Relaxed point defects in BaNb2O4 (Pbcm)

Each is one defect in a periodic cell, named by the atoms that it adds and removes. Nearby atoms may have rearranged, and its site needn't be the most stable one. Unless it was free, the lattice is the bulk crystal's, which may come from another functional.

Ba in place of one O atom (Ba17Nb32O63, charge -1, atomic moments summing to 1.6 μB), loosely relaxed in r2SCAN:
112
Lattice="0 0 -11.8137 10.2406 0 -5.9068 0 -13.2476 0" pbc="T T T"
O 7.793 -11.142 -16.274
Nb 9.47 -9.912 -16.255
O 7.744 -8.581 -16.256
Ba 9.247 -6.565 -16.256
O 5.217 -11.181 -14.779
Nb 6.917 -9.868 -14.794
Nb 8.482 -3.35 -14.754
O 10.164 -2.065 -14.766
O 5.065 -4.674 -14.714
O 10.201 -4.657 -14.726
Ba 4.186 -0.011 -13.563
O 7.728 -11.186 -13.373
O 2.613 -11.185 -13.276
Nb 4.33 -9.863 -13.308
Nb 9.462 -9.909 -13.323
O 2.663 -8.575 -13.327
O 7.804 -8.595 -13.298
Ba 6.192 -6.666 -13.296
O 7.656 -4.615 -13.264
Nb 5.93 -3.313 -13.285
O 7.618 -2.032 -13.313
Ba 8.409 -13.214 -12.06
O 5.148 -11.206 -11.878
Nb 1.766 -9.856 -11.826
Nb 6.884 -9.921 -11.842
O 5.181 -8.575 -11.805
O 0.06 -8.549 -11.813
O 5.073 -4.632 -11.829
O 10.183 -4.642 -11.81
Nb 3.351 -3.312 -11.797
Nb 8.471 -3.319 -11.803
O 5.062 -2.004 -11.817
O 10.193 -1.983 -11.797
Ba 1.599 -13.23 -11.454
Nb 9.434 -9.977 -10.359
O 7.722 -8.662 -10.374
O 2.595 -8.565 -10.373
O 7.695 -11.289 -10.341
O 2.607 -11.15 -10.323
Nb 4.315 -9.894 -10.35
Ba 9.155 -6.585 -10.332
Ba 4.082 -6.546 -10.345
O 2.456 -4.628 -10.326
O 7.575 -4.617 -10.326
Nb 0.789 -3.337 -10.325
Nb 5.91 -3.329 -10.327
O 2.504 -2.049 -10.279
O 7.591 -1.977 -10.338
Ba 5.558 -13.197 -10.249
Nb 6.884 -9.899 -8.88
Nb 1.782 -9.835 -8.878
O 0.055 -8.556 -8.887
O 5.185 -8.553 -8.908
Nb 8.459 -3.301 -8.861
O 10.173 -1.991 -8.884
O 5.149 -11.16 -8.805
O 5.069 -4.644 -8.826
O 10.175 -4.625 -8.836
Nb 3.345 -3.335 -8.834
O 5.047 -2.037 -8.817
Ba 1.016 -13.118 -8.137
Ba 9.041 -0.012 -7.471
O 2.644 -11.148 -7.426
O 7.711 -11.139 -7.387
Nb 9.446 -9.857 -7.411
Nb 4.34 -9.835 -7.382
O 2.668 -8.554 -7.366
O 7.794 -8.559 -7.435
Ba 6.171 -6.654 -7.38
O 2.525 -4.618 -7.36
O 7.657 -4.613 -7.397
Nb 0.799 -3.316 -7.363
Nb 5.921 -3.325 -7.362
O 7.576 -2.034 -7.356
Ba 1.027 -6.666 -7.346
O 2.502 -2.023 -7.349
Ba 4.227 -0.015 -7.113
O 0.079 -11.298 -5.979
O 5.226 -11.177 -5.911
Nb 1.772 -9.917 -5.924
Nb 6.91 -9.847 -5.923
O 0.045 -8.622 -5.887
O 5.179 -8.548 -5.874
O 5.069 -4.68 -5.921
O 10.21 -4.636 -5.943
Nb 8.477 -3.352 -5.906
Nb 3.36 -3.35 -5.882
O 10.151 -2.007 -5.896
O 5.102 -2.058 -5.827
O 2.682 -11.206 -4.444
Nb 4.337 -9.91 -4.44
O 2.587 -8.635 -4.445
Ba 4.051 -6.577 -4.422
O 7.6 -4.68 -4.419
O 2.446 -4.647 -4.402
Nb 5.931 -3.403 -4.415
Nb 0.795 -3.336 -4.421
O 2.545 -2.072 -4.416
O 7.643 -2.119 -4.426
Ba 1.21 -13.208 -4.28
Ba 6.434 -13.2 -4.34
Nb 1.773 -9.911 -2.968
O 0.056 -8.597 -3.025
O 5.181 -8.564 -2.993
O 5.106 -2.058 -2.995
O 0.05 -11.229 -2.935
Nb 3.36 -3.337 -2.938
Ba 1.056 -6.646 -1.522
O 2.521 -4.587 -1.454
Nb 0.796 -3.281 -1.477
O 2.496 -1.983 -1.462
O 0.045 -11.171 -0.054

Ba in place of one O atom (Ba17Nb32O63, charge -3, atomic moments summing to 0.7 μB), loosely relaxed in r2SCAN:
112
Lattice="0 0 -11.8137 10.2406 0 -5.9068 0 -13.2476 0" pbc="T T T"
O 7.743 -11.079 -16.275
Nb 9.466 -9.917 -16.236
O 7.733 -8.537 -16.233
Ba 9.284 -6.588 -16.23
O 5.21 -11.128 -14.755
Nb 6.907 -9.817 -14.776
Nb 8.518 -3.381 -14.79
O 10.207 -2.081 -14.814
O 5.085 -4.701 -14.742
Ba 4.002 -13.243 -13.729
O 7.701 -11.138 -13.351
O 7.657 -2.059 -13.368
O 2.62 -11.123 -13.254
Nb 9.442 -9.903 -13.305
Nb 4.335 -9.818 -13.291
O 2.673 -8.531 -13.315
O 7.814 -8.547 -13.287
Ba 6.199 -6.655 -13.315
O 7.688 -4.637 -13.299
Nb 5.954 -3.333 -13.319
Ba 8.092 -13.206 -11.953
O 5.167 -11.152 -11.867
O 5.102 -4.649 -11.853
O 5.087 -2.033 -11.873
Nb 6.882 -9.866 -11.822
Nb 1.779 -9.828 -11.808
O 0.078 -8.526 -11.788
O 5.191 -8.516 -11.799
O 10.21 -4.647 -11.846
Nb 3.376 -3.347 -11.833
Nb 8.497 -3.338 -11.841
O 10.187 -1.969 -11.833
Ba 1.415 -13.203 -11.297
O 2.685 -11.147 -10.351
O 7.726 -8.61 -10.35
O 2.604 -8.535 -10.357
Ba 9.185 -6.577 -10.364
Ba 4.105 -6.541 -10.356
O 7.59 -4.639 -10.366
Nb 0.82 -3.362 -10.354
Nb 5.936 -3.338 -10.354
Ba 4.832 -13.215 -10.328
O 7.68 -11.217 -10.307
Nb 9.433 -9.949 -10.343
Nb 4.339 -9.842 -10.34
O 2.484 -4.646 -10.345
O 2.552 -2.064 -10.33
O 7.609 -2.02 -10.347
Nb 1.823 -9.855 -8.87
Nb 6.89 -9.863 -8.862
O 0.084 -8.585 -8.867
O 5.187 -8.523 -8.881
O 5.092 -4.661 -8.851
O 10.198 -4.653 -8.874
Nb 3.376 -3.345 -8.858
Nb 8.48 -3.341 -8.894
O 10.18 -2.022 -8.891
O 5.18 -11.141 -8.811
O 0.001 -4.674 -8.835
O 5.084 -2.055 -8.824
Ba 0.885 -13.1 -7.915
Ba 8.974 -0.008 -7.455
O 2.673 -11.179 -7.406
O 7.723 -11.088 -7.368
Nb 4.351 -9.836 -7.365
Nb 9.454 -9.821 -7.394
O 7.806 -8.521 -7.411
Ba 1.061 -6.686 -7.359
Ba 6.163 -6.66 -7.369
O 7.677 -4.662 -7.435
O 2.548 -4.63 -7.385
Nb 5.943 -3.354 -7.385
Nb 0.829 -3.317 -7.392
O 7.615 -2.102 -7.382
O 2.545 -2.031 -7.375
O 2.684 -8.557 -7.333
Ba 4.327 -0.013 -7.006
O 0.032 -11.301 -5.955
O 10.235 -4.679 -5.96
O 5.243 -11.153 -5.868
Nb 1.775 -9.929 -5.92
Nb 6.905 -9.809 -5.903
O 0.064 -8.61 -5.879
O 5.167 -8.527 -5.857
O 5.074 -4.703 -5.94
Nb 3.375 -3.356 -5.902
Nb 8.501 -3.41 -5.939
O 10.163 -2.065 -5.933
O 5.137 -2.095 -5.838
Nb 0.806 -3.34 -4.451
O 7.67 -2.18 -4.478
O 2.673 -11.219 -4.411
Nb 4.333 -9.893 -4.421
O 2.575 -8.626 -4.444
Ba 4.041 -6.578 -4.424
O 2.448 -4.657 -4.442
O 7.617 -4.726 -4.445
Nb 5.95 -3.437 -4.442
O 2.551 -2.061 -4.427
Ba 1.089 -13.2 -4.315
Ba 6.674 -13.224 -3.949
Nb 1.775 -9.889 -2.952
O 0.059 -8.567 -3.021
O 5.166 -8.518 -2.985
Nb 3.37 -3.369 -2.966
O 5.11 -2.102 -3.013
O 0.039 -11.2 -2.918
Ba 1.035 -6.658 -1.527
O 2.544 -4.637 -1.485
Nb 0.814 -3.321 -1.504
O 2.509 -2.057 -1.482
O 0.04 -11.136 -0.07

Nb in place of one Ba atom (Ba15Nb33O64, charge +1), loosely relaxed in r2SCAN:
112
Lattice="0 0 -11.8137 10.2406 0 -5.9068 0 -13.2476 0" pbc="T T T"
O 10.202 -1.956 -17.661
O 7.763 -11.242 -16.244
Nb 9.451 -9.988 -16.244
O 7.738 -8.667 -16.243
Ba 9.189 -6.581 -16.242
Nb 6.897 -9.935 -14.765
O 5.183 -8.609 -14.783
O 10.207 -4.594 -14.761
Nb 8.471 -3.295 -14.775
O 10.212 -1.939 -14.838
O 5.175 -11.245 -14.74
O 5.071 -4.639 -14.727
Ba 9.278 -0.042 -13.398
O 7.735 -11.212 -13.289
Nb 4.328 -9.911 -13.288
Nb 9.454 -9.933 -13.302
O 2.647 -8.637 -13.259
O 7.786 -8.632 -13.291
O 2.514 -4.57 -13.254
O 7.641 -4.577 -13.297
Nb 5.919 -3.277 -13.29
O 7.599 -1.997 -13.299
Ba 4.025 -0.037 -13.272
Ba 6.18 -6.668 -13.247
O 10.185 -4.626 -11.857
O 0.086 -11.315 -11.764
O 5.187 -11.273 -11.847
Nb 1.763 -10.009 -11.822
Nb 6.897 -9.941 -11.815
O 0.08 -8.649 -11.773
O 5.159 -8.641 -11.765
O 5.036 -4.605 -11.827
Nb 8.471 -3.307 -11.818
Nb 3.349 -3.238 -11.818
O 5.078 -1.971 -11.793
O 10.188 -1.993 -11.788
Nb 1.384 -13.201 -10.309
Ba 6.219 -13.211 -10.335
O 2.568 -11.544 -10.332
O 7.782 -11.235 -10.336
Nb 4.327 -10.031 -10.335
Nb 9.451 -9.958 -10.337
O 2.605 -8.762 -10.336
O 7.722 -8.66 -10.337
Ba 3.968 -6.581 -10.339
Ba 9.188 -6.573 -10.339
O 7.583 -4.623 -10.339
O 2.473 -4.514 -10.337
Nb 0.782 -3.261 -10.339
Nb 5.912 -3.327 -10.339
O 7.645 -2.049 -10.339
O 2.434 -1.719 -10.331
O 0.096 -11.337 -8.929
Nb 1.766 -10.014 -8.852
Nb 6.897 -9.94 -8.858
O 0.083 -8.653 -8.898
O 5.158 -8.64 -8.907
O 5.037 -4.607 -8.85
Nb 8.471 -3.308 -8.859
Nb 3.35 -3.237 -8.856
O 5.08 -1.97 -8.881
O 10.186 -1.996 -8.885
O 5.188 -11.272 -8.824
O 10.185 -4.629 -8.823
O 7.735 -11.21 -7.385
Nb 4.329 -9.912 -7.384
Nb 9.451 -9.927 -7.373
O 2.647 -8.639 -7.413
O 7.782 -8.627 -7.381
Ba 1.058 -6.667 -7.386
Ba 6.175 -6.668 -7.428
O 2.515 -4.569 -7.422
O 7.64 -4.581 -7.383
Nb 0.8 -3.262 -7.388
Nb 5.919 -3.278 -7.387
O 7.601 -1.997 -7.381
Ba 4.032 -0.038 -7.391
O 2.611 -11.204 -7.349
O 2.476 -2.003 -7.346
Ba 9.281 -0.039 -7.262
O 0.06 -11.252 -5.933
O 5.177 -11.246 -5.93
Nb 1.775 -9.927 -5.904
Nb 6.895 -9.934 -5.908
O 0.056 -8.622 -5.891
O 5.183 -8.61 -5.888
O 5.07 -4.64 -5.949
O 10.205 -4.598 -5.916
Nb 3.349 -3.328 -5.908
Nb 8.47 -3.3 -5.904
O 5.063 -2.005 -5.876
Ba 1.045 -13.211 -4.428
Ba 6.179 -13.206 -4.423
O 2.647 -11.23 -4.428
Nb 4.33 -9.952 -4.429
O 2.607 -8.651 -4.43
Ba 4.093 -6.58 -4.429
O 2.464 -4.642 -4.432
O 7.599 -4.624 -4.432
Nb 0.793 -3.348 -4.431
Nb 5.915 -3.35 -4.432
O 2.518 -2.061 -4.431
O 7.627 -2.043 -4.433
Nb 1.774 -9.925 -2.956
O 0.054 -8.618 -2.971
Nb 3.348 -3.328 -2.953
O 5.061 -2.005 -2.984
O 0.059 -11.248 -2.925
O 2.606 -11.202 -1.51
Ba 1.054 -6.667 -1.477
Nb 0.799 -3.266 -1.475
O 2.474 -2.005 -1.516

Nb in place of one Ba atom (Ba15Nb33O64, charge -1, atomic moments summing to 3.1 μB), loosely relaxed in r2SCAN:
112
Lattice="0 0 -11.8137 10.2406 0 -5.9068 0 -13.2476 0" pbc="T T T"
O 10.192 -2.061 -17.68
O 7.769 -11.253 -16.247
Nb 9.443 -9.947 -16.246
O 7.709 -8.657 -16.246
Ba 9.176 -6.584 -16.243
Nb 6.89 -9.942 -14.768
Nb 8.471 -3.328 -14.768
O 10.196 -2.055 -14.808
O 5.165 -11.259 -14.74
O 10.192 -4.659 -14.74
O 5.069 -4.635 -14.736
Ba 9.326 -0.032 -13.544
O 2.593 -11.186 -13.303
O 7.737 -11.219 -13.295
Nb 4.322 -9.906 -13.293
Nb 9.441 -9.903 -13.296
O 2.658 -8.606 -13.294
O 7.768 -8.619 -13.29
Ba 6.171 -6.666 -13.289
O 7.637 -4.589 -13.282
Nb 5.923 -3.276 -13.29
O 7.613 -1.989 -13.303
Ba 4.001 -0.039 -13.254
O 5.172 -11.258 -11.843
O 0.064 -11.199 -11.812
Nb 1.76 -9.922 -11.822
Nb 6.89 -9.941 -11.818
O 0.048 -8.591 -11.788
O 5.172 -8.617 -11.784
O 5.07 -4.631 -11.838
O 10.18 -4.634 -11.835
Nb 3.351 -3.309 -11.82
Nb 8.473 -3.298 -11.818
O 5.067 -1.989 -11.787
O 10.188 -1.982 -11.81
Nb 1.771 -13.243 -10.277
Ba 6.2 -13.207 -10.334
O 2.593 -11.279 -10.343
O 7.768 -11.241 -10.339
Nb 4.322 -9.974 -10.338
Nb 9.438 -9.963 -10.339
O 2.605 -8.663 -10.34
O 7.712 -8.659 -10.34
Ba 4.056 -6.58 -10.338
Ba 9.17 -6.576 -10.338
O 2.475 -4.615 -10.336
O 7.59 -4.615 -10.336
Nb 0.789 -3.35 -10.338
Nb 5.918 -3.333 -10.337
O 2.489 -1.99 -10.336
O 7.639 -2.036 -10.336
O 0.068 -11.208 -8.872
Nb 1.761 -9.924 -8.858
Nb 6.89 -9.941 -8.859
O 0.05 -8.593 -8.889
O 5.172 -8.616 -8.893
Nb 3.351 -3.309 -8.852
Nb 8.472 -3.297 -8.854
O 5.068 -1.991 -8.883
O 10.188 -1.983 -8.862
O 5.171 -11.256 -8.833
O 5.07 -4.631 -8.835
O 10.179 -4.635 -8.838
O 2.594 -11.186 -7.376
O 7.737 -11.219 -7.385
Nb 4.322 -9.905 -7.384
Nb 9.44 -9.899 -7.383
O 2.657 -8.606 -7.385
O 7.766 -8.616 -7.389
Ba 1.047 -6.67 -7.369
Ba 6.168 -6.666 -7.385
O 2.529 -4.606 -7.381
O 7.637 -4.591 -7.39
Nb 0.799 -3.304 -7.385
Nb 5.924 -3.276 -7.383
O 2.467 -2.027 -7.368
O 7.614 -1.987 -7.368
Ba 4.006 -0.039 -7.407
Ba 9.337 -0.031 -7.119
O 0.049 -11.256 -5.949
O 5.167 -11.257 -5.937
Nb 1.765 -9.927 -5.907
Nb 6.89 -9.941 -5.91
O 0.045 -8.609 -5.877
O 5.173 -8.614 -5.879
O 10.192 -4.66 -5.934
O 5.069 -4.634 -5.936
Nb 3.349 -3.32 -5.903
Nb 8.47 -3.33 -5.904
O 5.063 -1.992 -5.881
Ba 0.98 -13.204 -4.428
Ba 6.151 -13.208 -4.43
O 2.635 -11.252 -4.433
Nb 4.317 -9.964 -4.431
O 2.598 -8.65 -4.433
Ba 4.07 -6.579 -4.431
O 2.461 -4.633 -4.429
O 7.573 -4.641 -4.428
Nb 0.792 -3.331 -4.43
Nb 5.915 -3.338 -4.429
O 2.513 -2.033 -4.429
O 7.642 -2.041 -4.429
Nb 1.765 -9.927 -2.958
O 0.046 -8.606 -2.99
O 5.174 -8.612 -2.984
Nb 3.349 -3.318 -2.956
O 5.061 -1.99 -2.976
O 0.048 -11.253 -2.916
Ba 1.048 -6.669 -1.493
O 2.529 -4.605 -1.476
Nb 0.798 -3.305 -1.475
O 2.465 -2.026 -1.49

Nb in place of one Ba atom (Ba15Nb33O64, charge -3), loosely relaxed in r2SCAN:
112
Lattice="0 0 -11.8137 10.2406 0 -5.9068 0 -13.2476 0" pbc="T T T"
Ba 9.165 -6.585 -16.251
O 7.751 -11.252 -16.245
Nb 9.422 -9.919 -16.245
Nb 6.876 -9.931 -14.767
Nb 8.463 -3.358 -14.775
O 10.179 -2.13 -14.808
O 5.146 -11.231 -14.739
O 10.189 -4.696 -14.742
Ba 9.414 -0.024 -13.715
O 7.739 -11.202 -13.297
Nb 4.314 -9.88 -13.294
Nb 9.427 -9.875 -13.29
O 2.651 -8.581 -13.292
O 7.756 -8.599 -13.291
Ba 6.156 -6.665 -13.296
O 7.641 -4.613 -13.279
Nb 5.93 -3.298 -13.298
O 7.625 -2.008 -13.319
Ba 3.919 -0.03 -13.155
O 5.171 -11.208 -11.846
O 0.043 -11.137 -11.818
Nb 1.744 -9.897 -11.825
Nb 6.883 -9.924 -11.819
O 0.034 -8.564 -11.791
O 5.166 -8.589 -11.784
O 5.075 -4.657 -11.844
O 10.173 -4.647 -11.833
Nb 3.357 -3.34 -11.833
Nb 8.471 -3.302 -11.825
O 5.076 -2.041 -11.807
O 10.191 -1.989 -11.83
Ba 6.103 -13.215 -10.339
O 2.6 -11.243 -10.333
O 7.738 -11.224 -10.339
Nb 9.42 -9.961 -10.337
Nb 4.316 -9.942 -10.338
O 2.589 -8.642 -10.339
O 7.701 -8.644 -10.339
Ba 4.048 -6.581 -10.338
Ba 9.16 -6.576 -10.337
O 2.471 -4.634 -10.343
O 7.594 -4.622 -10.341
Nb 0.779 -3.38 -10.343
Nb 5.921 -3.353 -10.342
O 2.489 -2.023 -10.347
O 7.624 -2.046 -10.342
Nb 2.22 0.001 -10.34
O 0.042 -11.128 -8.853
Nb 6.883 -9.927 -8.856
O 0.032 -8.556 -8.888
O 5.166 -8.59 -8.892
Nb 3.356 -3.338 -8.853
Nb 8.471 -3.298 -8.859
O 5.072 -2.039 -8.876
O 10.193 -1.987 -8.856
O 5.168 -11.208 -8.831
Nb 1.743 -9.893 -8.849
O 5.074 -4.656 -8.838
O 10.173 -4.646 -8.849
Ba 3.921 -0.029 -7.503
O 7.737 -11.21 -7.38
O 2.582 -11.138 -7.366
Nb 4.313 -9.879 -7.381
Nb 9.428 -9.881 -7.386
O 2.652 -8.575 -7.382
O 7.76 -8.602 -7.387
Ba 1.03 -6.669 -7.354
Ba 6.163 -6.665 -7.383
O 2.534 -4.639 -7.385
O 7.641 -4.61 -7.403
Nb 0.797 -3.335 -7.389
Nb 5.93 -3.294 -7.387
O 2.472 -2.08 -7.363
O 7.625 -2.001 -7.365
Ba 9.429 -0.025 -6.987
O 0.04 -11.245 -5.955
O 5.147 -11.231 -5.938
Nb 1.75 -9.902 -5.903
Nb 6.877 -9.933 -5.91
O 0.026 -8.592 -5.867
O 5.164 -8.595 -5.876
O 5.071 -4.653 -5.942
O 10.187 -4.693 -5.943
Nb 8.463 -3.355 -5.91
Nb 3.348 -3.345 -5.907
O 10.179 -2.125 -5.872
O 5.056 -2.02 -5.895
Ba 0.967 -13.206 -4.446
Ba 6.06 -13.217 -4.429
O 2.614 -11.227 -4.432
Nb 4.302 -9.946 -4.431
O 2.58 -8.625 -4.431
O 7.686 -8.64 -4.434
Ba 4.07 -6.578 -4.437
O 2.448 -4.654 -4.436
O 7.556 -4.663 -4.435
Nb 5.908 -3.353 -4.436
Nb 0.788 -3.337 -4.436
O 7.633 -2.05 -4.433
O 2.509 -2.05 -4.435
Nb 1.75 -9.905 -2.959
O 0.028 -8.593 -2.997
O 5.162 -8.593 -2.988
Nb 3.348 -3.344 -2.966
O 5.053 -2.022 -2.974
O 0.041 -11.248 -2.913
O 5.071 -4.658 -2.93
O 2.583 -11.14 -1.498
Ba 1.033 -6.671 -1.51
O 2.533 -4.638 -1.485
Nb 0.797 -3.332 -1.482
O 2.474 -2.08 -1.508

Nb in place of one Ba atom (Ba15Nb33O64, charge -2, atomic moments summing to 2.5 μB), loosely relaxed in r2SCAN:
112
Lattice="0 0 -11.8137 10.2406 0 -5.9068 0 -13.2476 0" pbc="T T T"
O 7.763 -11.253 -16.246
Nb 9.433 -9.929 -16.245
O 7.694 -8.647 -16.247
Ba 9.169 -6.583 -16.248
Nb 6.881 -9.938 -14.769
Nb 8.467 -3.346 -14.773
O 10.183 -2.102 -14.806
O 5.156 -11.251 -14.742
O 10.188 -4.683 -14.739
Ba 9.36 -0.028 -13.642
O 2.585 -11.169 -13.3
O 7.735 -11.212 -13.297
Nb 4.315 -9.896 -13.295
Nb 9.431 -9.886 -13.292
O 2.655 -8.591 -13.301
O 7.758 -8.609 -13.291
Ba 6.161 -6.666 -13.301
O 7.637 -4.603 -13.281
Nb 5.924 -3.287 -13.297
O 7.619 -1.997 -13.315
Ba 3.987 -0.037 -13.234
O 0.051 -11.159 -11.821
O 5.167 -11.234 -11.847
Nb 1.75 -9.896 -11.823
Nb 6.882 -9.933 -11.819
O 0.034 -8.57 -11.792
O 5.167 -8.602 -11.788
O 5.076 -4.648 -11.846
O 10.175 -4.639 -11.833
Nb 3.351 -3.334 -11.827
Nb 8.47 -3.297 -11.824
O 5.069 -2.017 -11.803
O 10.187 -1.982 -11.825
Ba 6.145 -13.212 -10.345
O 2.582 -11.225 -10.341
O 7.747 -11.232 -10.339
Nb 4.312 -9.956 -10.339
Nb 9.426 -9.964 -10.339
O 7.703 -8.651 -10.34
O 2.596 -8.637 -10.34
Ba 4.064 -6.579 -10.34
Ba 9.161 -6.575 -10.34
O 2.468 -4.64 -10.342
O 7.59 -4.617 -10.341
Nb 0.784 -3.371 -10.342
Nb 5.917 -3.344 -10.342
O 2.496 -2.042 -10.342
O 7.628 -2.041 -10.34
Nb 1.987 -0.001 -10.319
O 0.051 -11.158 -8.857
Nb 1.751 -9.897 -8.856
Nb 6.882 -9.934 -8.859
O 0.034 -8.568 -8.887
O 5.167 -8.602 -8.891
Nb 3.351 -3.334 -8.855
Nb 8.469 -3.295 -8.858
O 5.067 -2.018 -8.88
O 10.187 -1.981 -8.857
O 5.167 -11.232 -8.834
O 5.076 -4.648 -8.837
O 10.175 -4.64 -8.847
O 2.584 -11.169 -7.379
O 7.734 -11.214 -7.383
Nb 4.314 -9.896 -7.383
Nb 9.431 -9.887 -7.386
O 2.655 -8.591 -7.378
O 7.758 -8.608 -7.39
Ba 1.038 -6.669 -7.361
Ba 6.161 -6.666 -7.379
O 2.53 -4.623 -7.377
O 7.637 -4.602 -7.4
Nb 0.796 -3.321 -7.388
Nb 5.925 -3.285 -7.387
O 2.467 -2.047 -7.375
O 7.618 -1.993 -7.367
Ba 3.987 -0.036 -7.446
Ba 9.365 -0.026 -7.036
O 0.04 -11.253 -5.955
O 5.156 -11.251 -5.938
Nb 1.754 -9.92 -5.906
Nb 6.88 -9.938 -5.91
O 0.034 -8.6 -5.87
O 5.164 -8.607 -5.877
O 10.188 -4.681 -5.943
O 5.065 -4.642 -5.939
Nb 3.347 -3.325 -5.906
Nb 8.466 -3.345 -5.91
O 10.184 -2.1 -5.874
O 5.062 -2.001 -5.889
Ba 0.951 -13.204 -4.435
Ba 6.12 -13.213 -4.434
O 2.619 -11.247 -4.432
Nb 4.307 -9.961 -4.432
O 2.586 -8.644 -4.433
Ba 4.06 -6.579 -4.435
O 7.56 -4.655 -4.433
O 2.452 -4.638 -4.434
Nb 0.788 -3.329 -4.435
Nb 5.911 -3.344 -4.435
O 2.507 -2.033 -4.434
O 7.64 -2.048 -4.433
Nb 1.754 -9.921 -2.958
O 0.035 -8.599 -2.996
O 5.165 -8.606 -2.989
Nb 3.346 -3.325 -2.964
O 5.061 -2.001 -2.979
O 0.04 -11.252 -2.911
O 5.065 -4.645 -2.931
Ba 1.039 -6.669 -1.504
O 2.531 -4.622 -1.49
Nb 0.796 -3.32 -1.481
O 2.467 -2.047 -1.495

Nb in place of one O atom (Ba16Nb33O63, charge +1), loosely relaxed in r2SCAN:
112
Lattice="0 0 -11.8137 10.2406 0 -5.9068 0 -13.2476 0" pbc="T T T"
O 7.769 -11.251 -16.247
Nb 9.429 -9.957 -16.246
O 7.713 -8.651 -16.246
Ba 9.205 -6.572 -16.248
O 5.175 -11.253 -14.752
Nb 6.885 -9.935 -14.772
Nb 8.476 -3.303 -14.771
O 10.199 -1.984 -14.793
O 10.183 -4.623 -14.724
Ba 4.056 -0.016 -13.408
O 2.587 -11.219 -13.297
O 7.709 -11.217 -13.295
Nb 4.314 -9.919 -13.294
Nb 9.43 -9.916 -13.288
O 2.643 -8.631 -13.291
O 7.768 -8.629 -13.288
Ba 6.188 -6.684 -13.316
O 7.64 -4.578 -13.297
Nb 5.916 -3.301 -13.305
O 7.561 -1.991 -13.288
Ba 9.158 -0.045 -13.277
O 5.167 -11.28 -11.856
Nb 3.337 -3.489 -11.897
Nb 1.759 -9.946 -11.817
Nb 6.88 -9.945 -11.817
O 0.042 -8.625 -11.788
O 5.166 -8.64 -11.791
O 5.128 -4.689 -11.824
O 10.166 -4.61 -11.834
Nb 8.465 -3.297 -11.819
O 10.182 -1.974 -11.791
O 4.992 -1.981 -11.726
Ba 0.895 -13.12 -10.341
Ba 6.244 -13.146 -10.335
O 2.617 -11.26 -10.339
O 7.782 -11.248 -10.339
Nb 4.309 -9.996 -10.339
Nb 9.44 -9.965 -10.339
O 2.591 -8.683 -10.34
O 7.71 -8.665 -10.34
Ba 4.101 -6.662 -10.341
Ba 9.177 -6.587 -10.34
O 2.45 -4.743 -10.343
O 7.603 -4.609 -10.34
Nb 5.941 -3.366 -10.343
Nb 0.834 -3.334 -10.342
O 7.615 -2.036 -10.341
Nb 3.31 -1.507 -10.333
Nb 1.759 -9.947 -8.862
Nb 6.881 -9.945 -8.861
O 0.041 -8.625 -8.89
O 5.166 -8.639 -8.888
O 5.129 -4.691 -8.858
Nb 8.465 -3.296 -8.862
O 4.996 -1.986 -8.947
O 10.182 -1.976 -8.889
O 0.03 -11.26 -8.828
O 5.167 -11.278 -8.821
O 10.166 -4.611 -8.847
Nb 3.339 -3.494 -8.784
O 2.587 -11.218 -7.382
O 7.709 -11.216 -7.385
Nb 4.314 -9.918 -7.383
Nb 9.431 -9.916 -7.389
O 2.642 -8.63 -7.387
O 7.769 -8.629 -7.39
Ba 1.011 -6.697 -7.387
Ba 6.187 -6.685 -7.363
O 7.641 -4.58 -7.385
Nb 0.78 -3.286 -7.382
Nb 5.917 -3.301 -7.377
O 2.493 -2.05 -7.424
O 7.564 -1.99 -7.393
Ba 9.162 -0.044 -7.406
O 2.457 -4.642 -7.283
Ba 4.055 -0.015 -7.27
O 10.181 -4.623 -5.96
O 0.043 -11.263 -5.937
O 5.175 -11.253 -5.927
Nb 1.762 -9.944 -5.908
Nb 6.884 -9.934 -5.907
O 0.044 -8.624 -5.878
O 5.162 -8.62 -5.88
O 5.074 -4.643 -5.93
Nb 3.35 -3.318 -5.889
Nb 8.476 -3.303 -5.912
O 5.077 -2.014 -5.88
O 10.202 -1.984 -5.888
Ba 1.037 -13.19 -4.432
Ba 6.194 -13.202 -4.431
O 2.649 -11.262 -4.433
Nb 4.316 -9.965 -4.432
O 2.587 -8.671 -4.432
Ba 4.031 -6.593 -4.434
O 2.459 -4.606 -4.433
O 7.602 -4.621 -4.432
Nb 5.928 -3.351 -4.435
Nb 0.788 -3.319 -4.434
O 2.521 -2.015 -4.434
O 7.642 -2.033 -4.432
Nb 1.762 -9.945 -2.957
O 0.044 -8.623 -2.987
O 5.162 -8.62 -2.984
Nb 3.349 -3.317 -2.978
O 5.076 -2.015 -2.987
O 0.043 -11.262 -2.928
O 5.073 -4.644 -2.938
O 2.459 -4.64 -1.581
Ba 1.015 -6.696 -1.479
Nb 0.78 -3.287 -1.488
O 2.491 -2.049 -1.45
O 0.03 -11.26 -0.038
